Relaxed structures: Hg0.5625Zn0.4375Te/MgSe0.25Te0.75 on CdTe(001)

Each layer is strained to the substrate's lattice, and an alloy is one quasirandom cell.

A superlattice of the two layers (Hg13Mg24Se6Te42Zn11), relaxed in r2SCAN:
96
Lattice="9.232 0 0 0 9.232 0 0 0 36.3086" pbc="T T T"
Zn 4.608 4.637 0.717
Hg 9.229 4.593 0.654
Hg 4.645 9.213 0.796
Hg 9.197 9.22 0.786
Te 6.837 4.613 2.228
Te 2.389 4.713 2.195
Te 2.296 9.155 2.388
Te 6.932 0.02 2.469
Zn 2.308 6.876 3.735
Zn 6.924 6.861 3.724
Hg 2.31 2.386 3.83
Zn 6.904 2.396 3.766
Te 4.622 6.807 5.135
Te 9.226 6.798 5.138
Te 4.745 2.399 5.305
Te 9.093 2.408 5.287
Zn 9.195 4.648 6.716
Zn 4.652 4.651 6.712
Hg 4.662 9.152 6.75
Hg 9.166 9.156 6.755
Te 2.311 4.626 8.059
Te 6.919 4.747 8.183
Te 2.309 0.022 8.308
Te 6.904 9.133 8.457
Hg 2.348 2.425 9.842
Hg 6.912 2.433 9.841
Zn 6.902 6.848 9.825
Hg 2.35 6.858 9.821
Te 9.119 6.868 11.287
Te 0.009 2.317 11.442
Te 4.741 6.772 11.387
Te 4.627 2.432 11.529
Hg 4.666 9.167 12.937
Zn 4.666 4.648 13.013
Hg 9.141 4.646 13.046
Hg 9.159 9.146 12.959
Te 2.411 4.751 14.449
Te 2.307 9.101 14.504
Te 6.908 0 14.668
Te 6.795 4.628 14.654
Hg 2.334 2.334 15.935
Zn 2.344 6.906 16.003
Zn 6.896 2.308 16.071
Zn 6.889 6.941 16.076
Te 0.027 6.931 17.397
Te 9.154 2.296 17.485
Te 4.585 6.954 17.507
Te 4.689 2.278 17.56
Mg 9.227 4.64 18.98
Mg 0.114 9.202 19.047
Mg 4.617 4.621 19.055
Mg 4.498 9.229 19.162
Se 2.265 0.012 20.549
Te 6.963 9.228 20.539
Te 2.275 4.6 20.568
Te 6.954 4.615 20.581
Mg 2.18 2.188 22.032
Mg 2.284 7.043 21.977
Mg 7.055 2.287 22.126
Mg 6.942 6.939 22.11
Se 0.025 2.285 23.53
Te 4.594 2.288 23.486
Te 0.035 6.94 23.63
Te 4.579 6.94 23.587
Mg 0.001 0.15 25.031
Mg 0.015 4.461 25.001
Mg 4.617 0.043 25.121
Mg 4.608 4.571 25.092
Te 2.284 0.076 26.632
Te 6.949 0.072 26.637
Te 2.284 4.545 26.629
Te 6.952 4.541 26.637
Mg 2.292 6.928 28.075
Mg 6.941 6.935 28.109
Mg 2.305 2.31 28.296
Mg 6.93 2.29 28.333
Se 0.026 2.277 29.611
Se 4.593 2.288 29.588
Te 4.598 6.952 29.647
Te 0.02 6.959 29.666
Mg 0.023 4.48 30.982
Mg 4.598 4.467 30.996
Mg 0.116 0.143 31.111
Mg 4.495 0.163 31.088
Se 2.315 0.093 32.543
Te 6.911 0.099 32.522
Te 6.936 4.523 32.513
Te 2.302 4.543 32.562
Mg 6.894 6.927 33.916
Mg 2.345 7.054 33.853
Mg 2.198 2.197 34.109
Mg 7.05 2.309 34.212
Te 0.014 6.966 35.381
Se 0.032 2.256 35.526
Te 4.608 6.847 35.509
Te 4.597 2.392 35.591
